Relaxed structures from a DFT study of MoO(N(CH3)2) adsorbed on Mo(110)

They can include metastable forms and reference structures, such as a clean host or a free molecule. Learned potentials proposed many of the starting structures, and made any amorphous part.

A slab (C2H6Mo65NO), relaxed in rev-vdW-DF2 with the first 32 atoms held:
75
Lattice="10.9074 0 0 -3.6358 10.2836 0 0 0 25" pbc="T T F"
Mo 0 0 6
Mo 2.727 0 6
Mo 5.454 0 6
Mo 8.181 0 6
Mo -0.909 2.571 6
Mo 1.818 2.571 6
Mo 4.545 2.571 6
Mo 7.272 2.571 6
Mo -1.818 5.142 6
Mo 0.909 5.142 6
Mo 3.636 5.142 6
Mo 6.363 5.142 6
Mo -2.727 7.713 6
Mo 0 7.713 6
Mo 2.727 7.713 6
Mo 5.454 7.713 6
Mo 0.909 1.285 8.226
Mo 3.636 1.285 8.226
Mo 6.363 1.285 8.226
Mo 9.089 1.285 8.226
Mo 0 3.856 8.226
Mo 2.727 3.856 8.226
Mo 5.454 3.856 8.226
Mo 8.181 3.856 8.226
Mo -0.909 6.427 8.226
Mo 1.818 6.427 8.226
Mo 4.545 6.427 8.226
Mo 7.272 6.427 8.226
Mo -1.818 8.998 8.226
Mo 0.909 8.998 8.226
Mo 3.636 8.998 8.226
Mo 6.363 8.998 8.226
Mo 7.258 2.567 10.447
Mo 0.932 5.16 10.437
Mo 4.535 10.242 10.427
Mo 2.728 0.003 10.459
Mo 5.446 0.001 10.464
Mo 1.824 2.572 10.467
Mo 4.544 2.578 10.453
Mo 9.989 2.578 10.459
Mo -1.809 5.139 10.48
Mo 3.647 5.142 10.463
Mo 6.377 5.132 10.478
Mo -0.002 7.71 10.46
Mo 2.73 7.708 10.469
Mo 5.469 7.699 10.456
Mo 8.17 7.713 10.47
Mo 7.26 10.278 10.485
Mo 3.602 1.283 12.626
Mo 6.322 1.293 12.586
Mo 8.986 1.303 12.575
Mo -0.002 3.826 12.649
Mo 2.741 3.829 12.615
Mo 5.455 3.864 12.608
Mo -0.894 6.419 12.604
Mo 1.816 6.39 12.58
Mo 4.567 6.45 12.609
Mo 7.252 6.52 12.614
Mo -1.723 8.957 12.594
Mo 0.92 8.994 12.614
Mo 3.642 8.988 12.563
Mo 0.996 1.207 12.7
Mo 6.422 9.049 12.707
Mo 8.137 3.926 12.799
O 10.382 0.555 13.986
Mo 9.807 2.561 14.455
N 8.392 4.026 15.022
H -1.227 5.714 15.139
H 6.994 2.47 15.45
H 7.979 6.029 15.629
C 8.804 5.289 15.655
C 7.291 3.457 15.832
H 6.405 4.12 15.791
H 9.085 5.123 16.714
H 7.598 3.357 16.891

A slab (C2H6Mo65NO), relaxed in rev-vdW-DF2 with the first 32 atoms held:
75
Lattice="10.9074 0 0 -3.6358 10.2836 0 0 0 25" pbc="T T F"
Mo 0 0 6
Mo 2.727 0 6
Mo 5.454 0 6
Mo 8.181 0 6
Mo -0.909 2.571 6
Mo 1.818 2.571 6
Mo 4.545 2.571 6
Mo 7.272 2.571 6
Mo -1.818 5.142 6
Mo 0.909 5.142 6
Mo 3.636 5.142 6
Mo 6.363 5.142 6
Mo -2.727 7.713 6
Mo 0 7.713 6
Mo 2.727 7.713 6
Mo 5.454 7.713 6
Mo 0.909 1.285 8.226
Mo 3.636 1.285 8.226
Mo 6.363 1.285 8.226
Mo 9.089 1.285 8.226
Mo 0 3.856 8.226
Mo 2.727 3.856 8.226
Mo 5.454 3.856 8.226
Mo 8.181 3.856 8.226
Mo -0.909 6.427 8.226
Mo 1.818 6.427 8.226
Mo 4.545 6.427 8.226
Mo 7.272 6.427 8.226
Mo -1.818 8.998 8.226
Mo 0.909 8.998 8.226
Mo 3.636 8.998 8.226
Mo 6.363 8.998 8.226
Mo 8.201 0.03 10.422
Mo 0.888 5.113 10.422
Mo -0.91 2.572 10.468
Mo 1.82 2.567 10.464
Mo 4.545 2.57 10.455
Mo 7.263 2.577 10.467
Mo 3.626 5.141 10.461
Mo 9.081 5.147 10.467
Mo 6.341 5.157 10.478
Mo -2.726 7.713 10.455
Mo 0.008 7.704 10.467
Mo 2.74 7.704 10.46
Mo 5.452 7.722 10.462
Mo -3.632 10.283 10.464
Mo -0.892 10.272 10.478
Mo 1.829 10.279 10.467
Mo 0.901 1.291 12.607
Mo 3.632 1.299 12.6
Mo 6.355 1.305 12.593
Mo 9.084 1.278 12.585
Mo 2.733 3.844 12.59
Mo 0.005 3.864 12.585
Mo 5.446 3.858 12.607
Mo 8.187 3.852 12.603
Mo -0.93 6.427 12.592
Mo 1.787 6.414 12.602
Mo 7.267 6.434 12.607
Mo -1.833 8.998 12.6
Mo 3.638 9.032 12.602
Mo 6.377 8.997 12.59
Mo 0.864 9.028 12.79
Mo 4.608 6.382 12.9
Mo 2.707 7.727 14.51
O 4.254 6.634 14.781
N 0.992 8.934 15.002
H 5.778 0.421 15.288
H -0.297 7.26 15.279
H 4.039 0.587 15.684
C -0.098 8.245 15.724
H -1.029 8.844 15.685
C 1.276 10.19 15.728
H 0.17 8.102 16.789
H 1.494 9.983 16.793

A slab (C2H6Mo65NO), relaxed in rev-vdW-DF2 with the first 32 atoms held:
75
Lattice="10.9074 0 0 -3.6358 10.2836 0 0 0 25" pbc="T T F"
Mo 0 0 6
Mo 2.727 0 6
Mo 5.454 0 6
Mo 8.181 0 6
Mo -0.909 2.571 6
Mo 1.818 2.571 6
Mo 4.545 2.571 6
Mo 7.272 2.571 6
Mo -1.818 5.142 6
Mo 0.909 5.142 6
Mo 3.636 5.142 6
Mo 6.363 5.142 6
Mo -2.727 7.713 6
Mo 0 7.713 6
Mo 2.727 7.713 6
Mo 5.454 7.713 6
Mo 0.909 1.285 8.226
Mo 3.636 1.285 8.226
Mo 6.363 1.285 8.226
Mo 9.089 1.285 8.226
Mo 0 3.856 8.226
Mo 2.727 3.856 8.226
Mo 5.454 3.856 8.226
Mo 8.181 3.856 8.226
Mo -0.909 6.427 8.226
Mo 1.818 6.427 8.226
Mo 4.545 6.427 8.226
Mo 7.272 6.427 8.226
Mo -1.818 8.998 8.226
Mo 0.909 8.998 8.226
Mo 3.636 8.998 8.226
Mo 6.363 8.998 8.226
Mo 0.034 0.014 10.432
Mo 3.631 5.123 10.448
Mo 6.34 5.114 10.439
Mo 2.744 0.003 10.46
Mo -0.909 2.576 10.451
Mo 1.822 2.576 10.467
Mo 4.542 2.557 10.472
Mo 7.273 2.564 10.451
Mo -1.812 5.143 10.459
Mo 0.916 5.147 10.455
Mo -0.016 7.728 10.486
Mo 2.737 7.702 10.484
Mo 5.444 7.677 10.463
Mo 8.169 7.743 10.467
Mo 1.816 10.277 10.461
Mo 4.532 10.278 10.463
Mo 0.918 1.27 12.567
Mo 3.634 1.262 12.595
Mo 6.371 1.255 12.619
Mo 9.057 1.359 12.61
Mo 8.216 3.808 12.625
Mo 0.017 3.852 12.608
Mo 2.749 3.89 12.598
Mo 5.464 3.878 12.58
Mo 7.335 6.333 12.618
Mo -0.856 6.377 12.603
Mo 1.84 6.42 12.6
Mo 0.927 8.983 12.609
Mo 6.323 9.114 12.608
Mo 4.586 6.461 12.716
Mo 3.574 9.056 12.677
Mo -1.897 8.948 12.833
O 4.944 8.079 13.99
Mo 7.028 7.814 14.482
H -0.966 6.592 15.002
N -1.947 8.496 15.025
H 0.96 0.15 15.529
C -0.989 7.533 15.588
H 0.032 7.961 15.609
C -1.955 9.691 15.897
H -0.953 10.158 15.914
H -1.276 7.245 16.62
H -2.227 9.412 16.933

A slab (C2H6Mo65NO), relaxed in rev-vdW-DF2 with the first 32 atoms held:
75
Lattice="10.9074 0 0 -3.6358 10.2836 0 0 0 25" pbc="T T F"
Mo 0 0 6
Mo 2.727 0 6
Mo 5.454 0 6
Mo 8.181 0 6
Mo -0.909 2.571 6
Mo 1.818 2.571 6
Mo 4.545 2.571 6
Mo 7.272 2.571 6
Mo -1.818 5.142 6
Mo 0.909 5.142 6
Mo 3.636 5.142 6
Mo 6.363 5.142 6
Mo -2.727 7.713 6
Mo 0 7.713 6
Mo 2.727 7.713 6
Mo 5.454 7.713 6
Mo 0.909 1.285 8.226
Mo 3.636 1.285 8.226
Mo 6.363 1.285 8.226
Mo 9.089 1.285 8.226
Mo 0 3.856 8.226
Mo 2.727 3.856 8.226
Mo 5.454 3.856 8.226
Mo 8.181 3.856 8.226
Mo -0.909 6.427 8.226
Mo 1.818 6.427 8.226
Mo 4.545 6.427 8.226
Mo 7.272 6.427 8.226
Mo -1.818 8.998 8.226
Mo 0.909 8.998 8.226
Mo 3.636 8.998 8.226
Mo 6.363 8.998 8.226
Mo 9.941 2.524 10.389
Mo 0.022 7.734 10.446
Mo 2.739 7.74 10.448
Mo 2.73 0.007 10.453
Mo 5.449 0.022 10.472
Mo 1.831 2.566 10.452
Mo 4.528 2.59 10.476
Mo 7.249 2.574 10.459
Mo -1.807 5.115 10.461
Mo 6.384 5.122 10.481
Mo 0.942 5.186 10.458
Mo 3.62 5.157 10.501
Mo -2.72 7.709 10.459
Mo 5.457 7.702 10.468
Mo 4.535 10.269 10.468
Mo 7.275 10.265 10.454
Mo 9.062 1.279 12.547
Mo -0.046 3.673 12.457
Mo 0.958 1.195 12.614
Mo 3.607 1.347 12.621
Mo 6.363 1.319 12.598
Mo 5.451 3.89 12.616
Mo -0.896 6.495 12.624
Mo 4.581 6.451 12.593
Mo 7.283 6.457 12.601
Mo -1.836 9.03 12.616
Mo 0.915 9.001 12.59
Mo 3.618 8.993 12.594
Mo 6.355 9.003 12.614
Mo 1.811 6.473 12.743
Mo 2.727 3.887 12.751
Mo 8.225 3.928 12.862
O 1.849 5.105 14.254
Mo -0.188 4.913 14.397
N 8.745 4.197 15.008
H 7.844 6.119 15.214
H 9.444 2.205 15.298
C 8.811 2.95 15.803
C 7.907 5.16 15.755
H 7.802 2.522 15.94
H 6.886 4.763 15.894
H 9.239 3.149 16.805
H 8.339 5.366 16.754

A slab (C2H6Mo65NO), relaxed in rev-vdW-DF2 with the first 32 atoms held:
75
Lattice="10.9074 0 0 -3.6358 10.2836 0 0 0 25" pbc="T T F"
Mo 0 0 6
Mo 2.727 0 6
Mo 5.454 0 6
Mo 8.181 0 6
Mo -0.909 2.571 6
Mo 1.818 2.571 6
Mo 4.545 2.571 6
Mo 7.272 2.571 6
Mo -1.818 5.142 6
Mo 0.909 5.142 6
Mo 3.636 5.142 6
Mo 6.363 5.142 6
Mo -2.727 7.713 6
Mo 0 7.713 6
Mo 2.727 7.713 6
Mo 5.454 7.713 6
Mo 0.909 1.285 8.226
Mo 3.636 1.285 8.226
Mo 6.363 1.285 8.226
Mo 9.089 1.285 8.226
Mo 0 3.856 8.226
Mo 2.727 3.856 8.226
Mo 5.454 3.856 8.226
Mo 8.181 3.856 8.226
Mo -0.909 6.427 8.226
Mo 1.818 6.427 8.226
Mo 4.545 6.427 8.226
Mo 7.272 6.427 8.226
Mo -1.818 8.998 8.226
Mo 0.909 8.998 8.226
Mo 3.636 8.998 8.226
Mo 6.363 8.998 8.226
Mo -0.914 2.587 10.448
Mo 6.354 5.143 10.447
Mo -1.778 5.153 10.431
Mo -2.727 7.716 10.445
Mo 5.46 7.703 10.443
Mo 4.522 10.256 10.446
Mo 2.726 0.007 10.461
Mo 5.443 0.008 10.476
Mo 7.265 2.533 10.47
Mo 1.801 2.582 10.487
Mo 4.539 2.565 10.461
Mo 0.923 5.148 10.469
Mo 3.638 5.136 10.463
Mo 0.006 7.726 10.469
Mo 2.73 7.704 10.482
Mo -3.623 10.282 10.454
Mo 9.152 1.166 12.61
Mo 0.92 1.256 12.608
Mo 3.671 1.293 12.627
Mo 2.721 3.857 12.612
Mo 5.435 3.87 12.609
Mo 8.14 3.97 12.594
Mo -0.904 6.43 12.563
Mo 1.812 6.395 12.599
Mo 4.545 6.431 12.618
Mo 7.23 6.476 12.606
Mo 6.436 8.927 12.603
Mo -1.796 9.01 12.616
Mo 0.903 9.019 12.594
Mo 3.645 8.951 12.567
Mo 6.351 1.39 12.74
Mo -0.025 3.78 12.844
O 7.734 1.039 14.194
Mo 8.862 2.724 14.479
N -0.324 3.839 15.055
H -1.189 5.784 15.128
H 0.748 2.04 15.471
C -0.467 5.164 15.685
H 0.508 5.685 15.72
H 1.645 3.543 15.822
C 0.648 3.064 15.858
H -0.844 5.066 16.722
H 0.323 3.015 16.915
